Relaxed structures: K on InGaP2(110)

The contact is strained to fit the semiconductor's face, in one or more orientations, and the learned potential PET-MAD chose the terminations. DFT then relaxed each cell, with the semiconductor's middle held.

A periodic cell with two interfaces (Ga12In13K12P25), relaxed in r2SCAN:
62
Lattice="0 5.7136 0 -8.0041 0 0 2.2067 -0.3882 39.5935" pbc="T T T"
In -6.003 2.857 0
In -2.001 2.857 0
P -4.002 4.406 0
P 0 4.406 0
Ga -4.002 0 2.001
Ga 0 0 2.001
P -6.003 1.308 2.001
P -2.001 1.308 2.001
In -6.003 2.857 4.002
In -2.001 2.857 4.002
P -4.002 4.406 4.002
P 0 4.406 4.002
Ga -4.002 0 6.003
Ga 0 0 6.003
P -6.003 1.308 6.003
P -2.001 1.308 6.003
In -6.013 2.888 7.984
P -3.975 4.386 7.962
P -0.047 4.382 7.953
In -2.011 2.699 8.173
Ga 0.126 -0.06 9.949
Ga -4.207 -0.036 9.947
P -6.035 1.575 10.168
P -2.027 1.141 10.336
In -6.052 4.066 11.413
K -2.164 3.944 11.836
K 0.198 1.189 12.932
K -4.236 1.132 13.024
P -6.213 3.961 14.124
P -4.159 3.875 15.015
K -1.24 3.856 15.917
K -5.433 0.962 16.113
K -5.411 3.751 19.202
K -1.592 0.884 19.435
K -5.785 0.822 22.991
K -1.305 3.708 23.059
P 1.375 3.691 24.691
In -4.203 3.679 25.202
K -1.944 0.867 26.541
K -5.793 0.862 26.649
K 0.275 3.613 27.808
In -3.789 3.723 28.231
P 0.202 0.79 29.286
P -3.786 1.212 29.393
Ga -1.941 5.313 29.647
Ga -5.635 5.329 29.681
In 0.2 2.331 31.446
In -3.79 2.502 31.612
P -5.83 4.003 31.639
P -1.761 4.012 31.631
P -3.796 0.919 33.591
P 0.206 0.919 33.591
Ga -5.797 5.325 33.591
Ga -1.795 5.325 33.591
In -3.796 2.469 35.592
In 0.206 2.469 35.592
P -5.797 4.018 35.592
P -1.795 4.018 35.592
P -3.796 0.919 37.593
P 0.206 0.919 37.593
Ga -5.797 5.325 37.593
Ga -1.795 5.325 37.593

A periodic cell with two interfaces (Ga24In26K19P52), relaxed in r2SCAN:
121
Lattice="0 5.7136 0 -16.0081 0 0 7.0987 0.8526 37.3076" pbc="T T T"
In -14.007 2.857 0
In -10.005 2.857 0
In -6.003 2.857 0
In -2.001 2.857 0
P -12.006 4.406 0
P -8.004 4.406 0
P -4.002 4.406 0
P 0 4.406 0
P -14.007 1.308 2.001
P -10.005 1.308 2.001
P -6.003 1.308 2.001
P -2.001 1.308 2.001
Ga -12.006 5.714 2.001
Ga -8.004 5.714 2.001
Ga -4.002 5.714 2.001
Ga 0 5.714 2.001
In -14.007 2.857 4.002
In -10.005 2.857 4.002
In -6.003 2.857 4.002
In -2.001 2.857 4.002
P -12.006 4.406 4.002
P -8.004 4.406 4.002
P -4.002 4.406 4.002
P 0 4.406 4.002
P -14.007 1.308 6.003
P -10.005 1.308 6.003
P -6.003 1.308 6.003
P -2.001 1.308 6.003
Ga -12.006 5.714 6.003
Ga -8.004 5.714 6.003
Ga -4.002 5.714 6.003
Ga 0 5.714 6.003
P -4.017 4.299 7.925
P -12.029 4.379 7.912
In -14.008 2.808 8.044
In -10.042 2.824 8.032
P -8.059 4.438 8.05
P 0.036 4.444 8.028
In -6.119 2.825 8.068
In -1.904 2.832 8.056
Ga -4.032 0.423 9.332
Ga -12.093 5.582 9.925
P -10.115 1.306 10.092
Ga -8.009 5.691 10.115
Ga -0.059 5.735 10.054
P -13.955 1.389 10.162
P -5.953 1.362 10.194
P -2.082 1.355 10.169
K -3.752 3.814 11.372
In -13.439 3.661 11.64
In -10.383 3.325 11.699
P -0.063 4.03 11.773
P -8.25 4.551 12.16
K -11.16 0.386 13.118
K -7.026 1.651 13.118
K 0.893 1.224 13.174
K -2.458 1.434 13.392
P -1.039 4.349 13.71
P -12.063 3.183 13.839
K -9.02 4.11 15.265
K 1.423 4.104 15.708
K -3.432 4.309 16.04
K -11.74 1.589 16.944
K -7.133 1.327 18.341
K -0.674 1.35 18.723
K 3.602 4.27 20.392
K -4.17 4.15 20.515
K -8.062 4.331 22.167
K -0.06 4.292 22.312
P -4.92 4.109 23.591
P 3.076 4.118 23.566
K -10.96 1.429 23.665
K -2.987 1.398 23.685
K -6.476 1.355 23.979
K 1.547 1.354 24.026
P -8.88 5.295 25.254
P -0.875 5.293 25.281
In -3.308 4.328 25.673
In 4.693 4.345 25.663
In -6.473 4.313 25.761
In 1.539 4.32 25.783
Ga -8.91 0.943 27.195
Ga -0.907 0.946 27.213
P -6.822 2.183 27.217
P -2.995 2.182 27.166
P 1.187 2.181 27.225
P 5.013 2.192 27.154
Ga -4.913 0.636 27.31
Ga 3.104 0.646 27.317
P -8.913 5.312 29.25
In -6.925 3.703 29.289
In -2.891 3.68 29.265
In 1.081 3.707 29.294
In 5.121 3.68 29.262
P -0.911 5.307 29.257
P -4.9 5.225 29.39
P 3.11 5.224 29.389
Ga -8.909 0.853 31.305
Ga -4.907 0.853 31.305
Ga -0.905 0.853 31.305
Ga 3.097 0.853 31.305
P -6.908 2.16 31.305
P -2.906 2.16 31.305
P 1.096 2.16 31.305
P 5.098 2.16 31.305
In -6.908 3.709 33.306
In -2.906 3.709 33.306
In 1.096 3.709 33.306
In 5.098 3.709 33.306
P -8.909 5.258 33.306
P -4.907 5.258 33.306
P -0.905 5.258 33.306
P 3.097 5.258 33.306
Ga -8.909 0.853 35.307
Ga -4.907 0.853 35.307
Ga -0.905 0.853 35.307
Ga 3.097 0.853 35.307
P -6.908 2.16 35.307
P -2.906 2.16 35.307
P 1.096 2.16 35.307
P 5.098 2.16 35.307

A periodic cell with two interfaces (Ga24In26K17P53), relaxed in r2SCAN:
120
Lattice="-8.0041 0 0 -4.002 -11.4271 0 2.0474 2.7961 35.9525" pbc="T T T"
In -10.005 -8.57 0
In -6.003 -8.57 0
P -8.004 -7.021 0
P -4.002 -7.021 0
In -6.003 -2.857 0
In -2.001 -2.857 0
P -8.004 -1.308 0
P -4.002 -1.308 0
P -10.005 -10.119 2.001
P -6.003 -10.119 2.001
Ga -8.004 -5.714 2.001
Ga -4.002 -5.714 2.001
P -6.003 -4.406 2.001
P -2.001 -4.406 2.001
Ga -4.002 0 2.001
Ga 0 0 2.001
In -10.005 -8.57 4.002
In -6.003 -8.57 4.002
P -8.004 -7.021 4.002
P -4.002 -7.021 4.002
In -6.003 -2.857 4.002
In -2.001 -2.857 4.002
P -8.004 -1.308 4.002
P -4.002 -1.308 4.002
P -10.005 -10.119 6.003
P -6.003 -10.119 6.003
Ga -8.004 -5.714 6.003
Ga -4.002 -5.714 6.003
P -6.003 -4.406 6.003
P -2.001 -4.406 6.003
Ga -4.002 0 6.003
Ga 0 0 6.003
P -8.009 -7.169 7.821
P -4.085 -1.359 7.892
In -5.889 -8.525 7.973
In -2.024 -2.816 7.966
P -8.003 -1.282 8.022
In -10.033 -8.689 8.113
P -3.916 -6.925 8.118
In -6.096 -2.989 8.137
Ga -3.733 -0.086 9.806
Ga -7.706 -6.293 9.931
P -5.952 -9.957 10.085
Ga -0.108 -0.023 10.061
Ga -4.117 -5.478 10.161
P -6.262 -4.471 10.234
P -2.358 -3.853 10.212
P -9.851 -10.217 10.305
P -2.811 -2.021 11.4
In -9.423 -7.72 11.536
In -6.142 -7.755 11.629
K -5.886 -1.889 11.767
P -0.876 -1.256 12.053
P -3.763 -6.793 12.175
K -8.696 -4.606 12.576
K -3.607 0.637 12.918
K -3.734 -9.886 13.055
P -7.801 -7.81 13.683
K -5.613 -5.309 14.203
K -2.078 -2.188 14.867
K -2.034 -7.06 15.765
K -6.397 -8.976 16.351
K -6.14 -0.87 16.697
K -6.595 -4.639 19.076
K -2.26 -1.274 19.226
K -6.945 1.006 20.396
K -7.084 -8.639 20.684
K -3.098 -5.735 21.011
P -6.267 -5.636 22.23
P -1.644 0.106 22.239
P -9.669 -8.292 22.36
K -7.955 -2.921 22.586
K -4.175 -2.065 22.678
K -4.756 -8.285 23.047
In -8.447 -6.297 23.586
P -2.29 -4.389 23.867
P -5.686 1.618 23.934
In 0.191 0.101 24.026
In -4.811 -5.101 24.359
In -3.097 0.745 24.403
Ga -1.95 -3.003 25.802
P -7.814 -1.734 25.791
P -3.797 -1.452 25.795
P -8.059 -7.257 25.936
P -4.199 -7.289 25.858
Ga -5.701 -3.029 25.893
Ga -10.077 -8.537 25.994
Ga -6.16 -8.716 26.082
In -3.975 -5.796 27.939
In -7.972 -5.709 27.947
P -1.984 -4.191 27.91
In -3.973 -0.087 27.939
In 0.054 -0.135 27.885
P -5.992 1.483 27.927
P -5.933 -4.184 27.98
P -1.961 1.434 28.038
Ga -9.959 -8.631 29.95
Ga -5.957 -8.631 29.95
P -7.958 -7.323 29.95
P -3.956 -7.323 29.95
Ga -5.957 -2.917 29.95
Ga -1.955 -2.917 29.95
P -3.956 -1.61 29.95
P 0.046 -1.61 29.95
In -7.958 -5.774 31.951
In -3.956 -5.774 31.951
P -5.957 -4.225 31.951
P -1.955 -4.225 31.951
In -3.956 -0.061 31.951
In 0.046 -0.061 31.951
P -5.957 1.488 31.951
P -1.955 1.488 31.951
Ga -9.959 -8.631 33.952
Ga -5.957 -8.631 33.952
P -7.958 -7.323 33.952
P -3.956 -7.323 33.952
Ga -5.957 -2.917 33.952
Ga -1.955 -2.917 33.952
P -3.956 -1.61 33.952
P 0.046 -1.61 33.952
